Relaxed structures from a DFT study of these cases:
- tricarbonyl(2,3-dimethylbutadiene)ruthenium adsorbed on wurtzite CoO(0001) with 5.7 bridging OH per nm² (a model of cobalt's native oxide)
- the reaction Ru(dmbd)(CO)3 → C9H9O3Ru* + H* (by C-H scission; Ru(dmbd)(CO)3 = tricarbonyl(2,3-dimethylbutadiene)ruthenium) on wurtzite CoO(0001) with 5.7 bridging OH per nm² (a model of cobalt's native oxide)
- the reaction Ru(dmbd)(CO)3 → Ru(dmbd)(CO)2* + CO (Ru(dmbd)(CO)3 = tricarbonyl(2,3-dimethylbutadiene)ruthenium) on wurtzite CoO(0001) with 5.7 bridging OH per nm² (a model of cobalt's native oxide)
- the reaction O-H* + Ru(dmbd)(CO)3 → O-Ru(CO)3(dmbd·H)* (Ru(dmbd)(CO)3 = tricarbonyl(2,3-dimethylbutadiene)ruthenium) on wurtzite CoO(0001) with 5.7 bridging OH per nm² (a model of cobalt's native oxide)

They can include metastable forms and reference structures, such as a clean host or a free molecule. Learned potentials proposed many of the starting structures, and made any amorphous part.

A slab (C8Co48H26O58Ru), relaxed in r2SCAN+rVV10 with the first 40 atoms held:
141
Lattice="12.7368 0 0 -6.3684 11.0304 0 0 0 30" pbc="T T F"
H 1.754 0.906 6.001
H 8.122 0.905 6.001
H 0.161 3.662 6
H 6.529 3.664 6.001
H -1.429 6.42 6.001
H 4.937 6.42 6.001
H -3.023 9.176 6.001
H 3.343 9.178 6.001
O 1.616 0.842 6.953
O 7.983 0.842 6.953
O 4.662 0.851 7.036
O 11.029 0.853 7.035
O 0.023 3.598 6.952
O 3.07 3.609 7.035
O 6.391 3.6 6.953
O 9.437 3.61 7.036
O -1.568 6.356 6.953
O 1.477 6.366 7.036
O 4.799 6.357 6.953
O 7.845 6.368 7.035
O -3.161 9.113 6.953
O -0.115 9.124 7.035
O 3.206 9.114 6.953
O 6.253 9.126 7.036
Co -0.131 1.685 7.573
Co 6.238 1.686 7.574
Co -1.722 4.443 7.574
Co 4.645 4.444 7.574
Co -3.314 7.199 7.574
Co 3.053 7.201 7.574
Co -4.906 9.958 7.574
Co 1.46 9.959 7.574
Co 3.228 1.888 7.74
Co 9.595 1.89 7.74
Co 1.635 4.645 7.739
Co 8.002 4.647 7.74
Co 0.044 7.403 7.741
Co 6.411 7.405 7.74
Co -1.55 10.16 7.74
Co 4.818 10.162 7.739
O 6.335 1.79 9.511
O -0.094 1.892 9.53
O 4.754 4.525 9.518
O -1.623 4.613 9.534
O 3.188 7.304 9.503
O -3.264 7.403 9.507
O 1.58 10.063 9.507
O -4.873 10.19 9.518
O 3.214 1.787 9.709
O 9.522 1.929 9.693
O 1.634 4.54 9.719
O 7.975 4.669 9.705
O 0.043 7.317 9.689
O 6.364 7.422 9.701
O -1.545 10.081 9.693
O 4.77 10.18 9.69
Co 7.937 0.879 10.129
Co 6.374 3.635 10.132
Co 4.775 6.374 10.139
Co -1.666 6.475 10.115
Co 3.18 9.149 10.135
Co -3.268 9.258 10.101
Co 1.494 0.99 10.186
Co -0.054 3.705 10.252
Co 1.649 6.407 10.334
Co 4.818 0.885 10.386
Co 11.093 0.991 10.367
Co 3.233 3.622 10.396
Co 9.559 3.764 10.416
Co 7.951 6.515 10.397
Co 0.049 9.163 10.354
Co 6.346 9.271 10.391
O 8.02 0.677 12.026
O 6.49 3.432 12.034
O 4.845 6.166 12.043
O -1.763 6.553 12.025
O 3.268 8.961 12.03
O -3.35 9.339 12.01
O 1.404 1.127 12.122
O -0.043 3.739 12.216
O 11.023 1.025 12.336
O 1.709 6.382 12.31
O 0.098 9.093 12.336
O 4.902 0.8 12.377
O 3.327 3.515 12.402
O 9.561 3.828 12.415
O 7.908 6.566 12.393
O 6.311 9.309 12.375
Co 5.007 4.423 12.846
Co 1.675 4.503 12.837
Co -0.028 7.209 12.804
Co 3.384 7.22 12.834
Co -3.215 7.57 12.822
Co -1.626 9.928 12.847
Co 1.768 9.96 12.826
Co -4.817 10.302 12.827
Co 3.173 1.623 12.905
Co 6.565 1.69 12.859
Co 9.359 1.903 12.868
Co -0.116 1.952 12.939
Co 7.829 4.651 12.889
Co -1.539 4.826 12.899
Co 6.19 7.404 12.865
Co 4.591 10.127 12.986
O 2.647 0.211 14.181
O -0.619 6.012 14.235
O -2.227 8.605 14.208
O 7.949 1.974 14.259
O 6.376 4.736 14.258
O 4.759 7.495 14.252
O 3.067 10.203 14.28
H 0.082 5.57 14.74
H -3.136 10.707 14.731
C -0.28 1.081 14.758
O 1.373 4.2 14.754
H 6.245 5.5 14.831
H -1.626 8.081 14.752
O 5.862 10.945 14.831
H 7.863 2.729 14.852
H 4.643 8.234 14.86
H 2.935 10.957 14.865
H 2.202 4.163 15.241
C -1.693 3.577 15.427
Ru -0.005 2.732 15.639
O 9.961 3.942 15.615
H 2.712 1.919 16.244
C 1.725 1.827 16.685
H 1.431 0.807 16.895
C -0.893 1.8 17.338
H 3.095 4.003 17.265
H 12.232 0.795 17.463
H 10.767 1.862 17.467
C 1.251 2.918 17.468
H 1.677 5.048 17.474
C -0.13 2.931 17.812
C 2.13 4.099 17.764
H -1.834 4.102 18.362
H -0.326 5.023 18.354
C -0.767 4.052 18.576
H 2.329 4.145 18.838
H -0.656 3.874 19.651

A slab (C8Co48H26O58Ru), relaxed in r2SCAN+rVV10 with the first 40 atoms held:
141
Lattice="12.7368 0 0 -6.3684 11.0304 0 0 0 30" pbc="T T F"
H 1.754 0.906 6.001
H 8.122 0.905 6.001
H 0.161 3.662 6
H 6.529 3.664 6.001
H -1.429 6.42 6.001
H 4.937 6.42 6.001
H -3.023 9.176 6.001
H 3.343 9.178 6.001
O 1.616 0.842 6.953
O 7.983 0.842 6.953
O 4.662 0.851 7.036
O 11.029 0.853 7.035
O 0.023 3.598 6.952
O 3.07 3.609 7.035
O 6.391 3.6 6.953
O 9.437 3.61 7.036
O -1.568 6.356 6.953
O 1.477 6.366 7.036
O 4.799 6.357 6.953
O 7.845 6.368 7.035
O -3.161 9.113 6.953
O -0.115 9.124 7.035
O 3.206 9.114 6.953
O 6.253 9.126 7.036
Co -0.131 1.685 7.573
Co 6.238 1.686 7.574
Co -1.722 4.443 7.574
Co 4.645 4.444 7.574
Co -3.314 7.199 7.574
Co 3.053 7.201 7.574
Co -4.906 9.958 7.574
Co 1.46 9.959 7.574
Co 3.228 1.888 7.74
Co 9.595 1.89 7.74
Co 1.635 4.645 7.739
Co 8.002 4.647 7.74
Co 0.044 7.403 7.741
Co 6.411 7.405 7.74
Co -1.55 10.16 7.74
Co 4.818 10.162 7.739
O 6.358 1.787 9.511
O -0.092 1.904 9.514
O 4.767 4.543 9.512
O -1.673 4.655 9.516
O 3.17 7.292 9.512
O -3.271 7.419 9.514
O 1.578 10.055 9.511
O -4.862 10.174 9.514
O 3.25 1.793 9.7
O 9.544 1.925 9.701
O 1.644 4.549 9.706
O 7.955 4.681 9.703
O 0.066 7.307 9.701
O 6.364 7.439 9.704
O -1.536 10.06 9.7
O 4.769 10.19 9.701
Co 7.958 0.872 10.133
Co 1.514 0.993 10.12
Co 6.368 3.631 10.142
Co 4.776 6.39 10.138
Co -1.667 6.505 10.126
Co 3.18 9.14 10.132
Co -3.264 9.263 10.146
Co -0.08 3.744 10.156
Co 4.843 0.87 10.373
Co 11.12 1.004 10.391
Co 3.246 3.637 10.373
Co 9.536 3.769 10.404
Co 1.653 6.39 10.389
Co 7.945 6.525 10.403
Co 0.058 9.148 10.38
Co 6.352 9.284 10.405
O 8.049 0.669 12.03
O 1.435 1.117 12.034
O 6.454 3.428 12.044
O 4.864 6.19 12.04
O -1.749 6.617 12.038
O 3.264 8.932 12.029
O -0.162 3.847 12.084
O -3.357 9.383 12.062
O 4.933 0.768 12.368
O 11.076 1.046 12.391
O 3.317 3.542 12.37
O 9.505 3.827 12.398
O 1.728 6.299 12.391
O 7.909 6.582 12.401
O 0.125 9.064 12.374
O 6.319 9.349 12.405
Co 3.219 1.631 12.783
Co -0.074 2.047 12.841
Co 1.585 4.402 12.833
Co 0.002 7.174 12.848
Co -3.222 7.595 12.843
Co 1.792 9.957 12.843
Co 6.586 1.685 12.859
Co 9.375 1.905 12.889
Co 4.98 4.446 12.851
Co 7.789 4.661 12.899
Co -1.633 4.85 12.862
Co 3.396 7.201 12.863
Co 6.196 7.427 12.883
Co -1.601 9.909 12.873
Co 4.59 10.161 12.897
Co -4.821 10.376 12.853
O 2.535 0.435 14.222
O 1.075 3.014 14.23
O -0.659 5.941 14.229
O -2.238 8.624 14.234
O 7.954 1.956 14.259
O 6.342 4.753 14.258
O 4.77 7.509 14.267
O 3.149 10.214 14.252
H 1.748 2.391 14.549
H 6.212 5.502 14.85
H -1.654 8.115 14.808
H 7.885 2.692 14.878
H -0.155 5.479 14.91
H 4.647 8.265 14.854
H 3.048 10.938 14.88
H -3.277 11.012 14.864
C -1.938 3.55 15.59
O 9.716 3.971 15.591
H 2.944 4.466 15.67
H 1.841 5.837 15.858
C 12.107 1.074 15.984
Ru -0.235 2.906 16.053
O 5.491 10.978 16.074
C 2.328 5.015 16.386
H 2.554 2.344 16.625
H 0.162 6.57 16.885
C 1.661 2.679 17.148
C 1.373 4.086 17.078
H 3.011 5.459 17.117
H -1.431 5.983 17.38
C 0.107 4.5 17.56
C -0.362 5.924 17.589
C -0.745 3.421 18.045
H 1.46 2.129 18.059
H -1.767 3.705 18.277
H -0.203 6.334 18.591
H -0.339 2.711 18.76

A slab (C9Co48H26O59Ru), relaxed in r2SCAN+rVV10 with the first 40 atoms held:
143
Lattice="12.7368 0 0 -6.3684 11.0304 0 0 0 30" pbc="T T F"
H 1.754 0.906 6
H 8.122 0.905 6.001
H 0.161 3.662 6
H 6.529 3.664 6.001
H -1.429 6.42 6.001
H 4.937 6.42 6
H -3.023 9.176 6.001
H 3.343 9.178 6.001
O 1.616 0.842 6.953
O 7.983 0.842 6.953
O 4.662 0.851 7.036
O 11.029 0.853 7.035
O 0.023 3.598 6.952
O 3.07 3.609 7.035
O 6.391 3.6 6.953
O 9.437 3.61 7.036
O -1.568 6.356 6.953
O 1.477 6.366 7.036
O 4.799 6.357 6.953
O 7.845 6.368 7.035
O -3.161 9.113 6.953
O -0.115 9.124 7.035
O 3.206 9.114 6.953
O 6.253 9.126 7.036
Co -0.131 1.685 7.573
Co 6.238 1.686 7.574
Co -1.722 4.443 7.574
Co 4.645 4.444 7.574
Co -3.314 7.199 7.574
Co 3.053 7.201 7.574
Co -4.906 9.958 7.574
Co 1.46 9.959 7.574
Co 3.228 1.888 7.74
Co 9.595 1.89 7.74
Co 1.635 4.645 7.739
Co 8.002 4.647 7.74
Co 0.044 7.403 7.741
Co 6.411 7.405 7.739
Co -1.55 10.16 7.74
Co 4.818 10.162 7.739
O 6.351 1.775 9.519
O -0.091 1.894 9.515
O 4.73 4.549 9.505
O -1.644 4.686 9.495
O 3.162 7.313 9.515
O -3.28 7.404 9.519
O 1.574 10.069 9.524
O -4.859 10.169 9.515
O 3.242 1.782 9.705
O 9.536 1.9 9.698
O 1.649 4.565 9.698
O 7.953 4.677 9.69
O 0.071 7.325 9.705
O 6.372 7.427 9.706
O -1.538 10.065 9.707
O 4.766 10.189 9.707
Co 1.51 0.984 10.143
Co 6.351 3.644 10.07
Co -0.069 3.744 10.13
Co 4.765 6.398 10.117
Co -1.66 6.525 10.137
Co -3.262 9.251 10.145
Co 7.948 0.873 10.178
Co 3.172 9.153 10.156
Co 9.563 3.769 10.325
Co 4.831 0.869 10.403
Co 11.122 1.006 10.406
Co 3.22 3.625 10.375
Co 1.65 6.399 10.4
Co 7.946 6.506 10.429
Co 0.055 9.159 10.402
Co 6.353 9.276 10.393
O 6.367 3.51 11.971
O -0.146 3.847 12.041
O 4.856 6.191 12.02
O -1.725 6.644 12.05
O 8.029 0.72 12.104
O 1.403 1.07 12.059
O 3.258 8.954 12.065
O -3.351 9.343 12.062
O 9.588 3.853 12.279
O 4.901 0.779 12.408
O 11.064 1.075 12.41
O 3.254 3.511 12.37
O 1.734 6.308 12.397
O 7.9 6.502 12.424
O 0.141 9.086 12.403
O 6.303 9.327 12.396
Co 6.535 1.783 12.794
Co 4.897 4.427 12.79
Co -1.598 4.86 12.829
Co 6.21 7.403 12.837
Co 3.152 1.613 12.866
Co 9.367 1.992 12.879
Co -0.057 2.076 12.853
Co 1.562 4.409 12.886
Co 7.815 4.515 12.933
Co 0.01 7.187 12.883
Co 3.405 7.199 12.858
Co -3.235 7.557 12.856
Co -1.608 9.903 12.891
Co 1.802 9.992 12.882
Co 4.603 10.193 12.879
Co -4.821 10.323 12.859
O 7.857 2.63 14.01
O 2.518 0.341 14.242
O -0.605 5.875 14.229
O -2.243 8.602 14.241
O 0.921 3.114 14.25
O 4.809 7.401 14.28
O 3.199 10.252 14.287
O 6.127 4.785 14.369
H 8.563 5.504 14.677
H 5.853 5.639 14.746
H 1.501 2.617 14.839
H -0.023 5.384 14.82
H -1.7 8.101 14.86
H 4.709 8.134 14.897
H -3.263 10.923 14.86
H 3.148 10.952 14.945
H 9.683 4.192 15.125
H 7.483 6.988 15.276
C 8.903 4.861 15.504
H -4.546 8.562 15.655
Ru 7.191 3.515 15.778
C 5.661 2.276 15.897
O 4.827 1.526 16.119
C 7.875 7.603 16.085
C -3.295 5.71 16.599
H -1.409 4.704 16.741
C 8.282 2.397 16.773
C -3.731 6.966 16.839
H 7.042 7.821 16.763
O 8.965 1.66 17.326
C 6.657 4.514 17.277
C -2.223 5.028 17.399
H -2.883 8.831 17.44
H 10.12 4.119 17.866
C -3.179 7.878 17.894
O 6.355 5.14 18.187
H -1.801 5.642 18.189
H -2.318 7.478 18.423
H -3.947 8.121 18.636

A slab (C9Co48H26O59Ru), relaxed in r2SCAN+rVV10 with the first 40 atoms held:
143
Lattice="12.7368 0 0 -6.3684 11.0304 0 0 0 30" pbc="T T F"
H 1.754 0.906 6
H 8.122 0.905 6.001
H 0.161 3.662 6
H 6.529 3.664 6.001
H -1.429 6.42 6.001
H 4.937 6.42 6
H -3.023 9.176 6.001
H 3.343 9.177 6.001
O 1.616 0.841 6.953
O 7.983 0.842 6.953
O 4.662 0.851 7.036
O 11.029 0.853 7.035
O 0.023 3.599 6.952
O 3.07 3.609 7.035
O 6.391 3.6 6.953
O 9.437 3.61 7.036
O -1.568 6.356 6.953
O 1.477 6.366 7.035
O 4.799 6.357 6.953
O 7.845 6.368 7.035
O -3.161 9.113 6.953
O -0.115 9.124 7.035
O 3.206 9.114 6.953
O 6.253 9.125 7.036
Co -0.131 1.685 7.573
Co 6.237 1.686 7.574
Co -1.722 4.443 7.574
Co 4.645 4.444 7.575
Co -3.314 7.199 7.574
Co 3.053 7.201 7.575
Co -4.906 9.958 7.574
Co 1.461 9.959 7.574
Co 3.227 1.888 7.74
Co 9.595 1.89 7.74
Co 1.635 4.645 7.739
Co 8.002 4.647 7.74
Co 0.044 7.403 7.741
Co 6.411 7.405 7.74
Co -1.549 10.16 7.74
Co 4.818 10.162 7.739
O 6.334 1.782 9.51
O -0.068 1.915 9.502
O -1.694 4.633 9.525
O 4.759 4.551 9.511
O 3.159 7.312 9.519
O -3.252 7.412 9.511
O 1.568 10.059 9.521
O -4.853 10.172 9.511
O 3.243 1.804 9.699
O 9.541 1.917 9.698
O 1.657 4.564 9.703
O 7.983 4.665 9.708
O 0.047 7.302 9.706
O 6.364 7.429 9.7
O -1.531 10.067 9.702
O 4.765 10.191 9.702
Co 7.949 0.887 10.12
Co 1.521 0.992 10.131
Co 6.368 3.638 10.101
Co -0.072 3.757 10.138
Co 4.764 6.398 10.13
Co 3.172 9.151 10.147
Co -3.254 9.256 10.137
Co -1.67 6.478 10.154
Co 4.817 0.874 10.389
Co 11.141 1.026 10.371
Co 3.241 3.639 10.39
Co 1.642 6.398 10.398
Co 7.958 6.519 10.377
Co 0.048 9.14 10.39
Co 6.358 9.28 10.377
Co 9.541 3.734 10.461
O 7.992 0.729 12.027
O 1.433 1.075 12.042
O 6.464 3.449 12.003
O 4.834 6.212 12.036
O -0.134 3.869 12.052
O -1.768 6.548 12.074
O 3.261 9.003 12.074
O -3.347 9.337 12.05
O 11.136 1.107 12.342
O 4.852 0.771 12.385
O 3.325 3.544 12.38
O 1.727 6.329 12.397
O 7.915 6.588 12.372
O 0.099 9.035 12.392
O 6.318 9.323 12.377
O 9.49 3.716 12.468
Co 6.499 1.691 12.789
Co -0.01 2.091 12.844
Co 4.986 4.453 12.819
Co 7.814 4.673 12.812
Co 1.734 9.994 12.758
Co 4.645 10.23 12.8
Co -4.814 10.33 12.84
Co 3.139 1.651 12.907
Co 1.609 4.425 12.869
Co -1.642 4.768 12.883
Co -0.031 7.132 12.889
Co 3.387 7.239 12.868
Co 6.201 7.414 12.861
Co -3.212 7.57 12.866
Co -1.626 9.908 12.89
Co 9.37 1.764 13.086
O 3.131 10.805 14.026
O 2.506 0.318 14.237
O 1.014 3.112 14.215
O 6.378 4.764 14.201
O -0.627 5.822 14.246
O -2.246 8.615 14.249
O 4.791 7.503 14.264
O 7.719 2.096 14.368
H 7.63 3.034 14.605
H 1.581 2.654 14.846
H -0.02 5.353 14.83
H 6.256 5.499 14.813
H -1.659 8.172 14.873
H 4.739 8.21 14.914
H -3.295 10.872 14.853
H 3.054 10.911 14.98
H 11.389 1.856 15.423
H 8.671 5.476 15.605
O 4.23 2.414 15.683
O 0.499 9.337 15.744
C 0.565 10.482 15.838
C 5.255 1.931 15.869
H -1.193 3.537 15.939
H -2.402 5.17 16.113
C 11.176 2.558 16.244
Ru 7.034 1.325 16.336
C 9.292 5.036 16.399
H 9.699 0.382 16.526
H 6.797 4.053 16.515
C 9.721 2.543 16.582
C 8.906 3.608 16.636
C 9.12 1.215 16.951
C 7.471 3.351 17.013
H -0.953 2.213 17.088
H 9.101 5.64 17.293
H 9.203 1.055 18.033
C 6.59 0.937 18.084
H 7.32 3.49 18.09
O 6.347 0.729 19.185
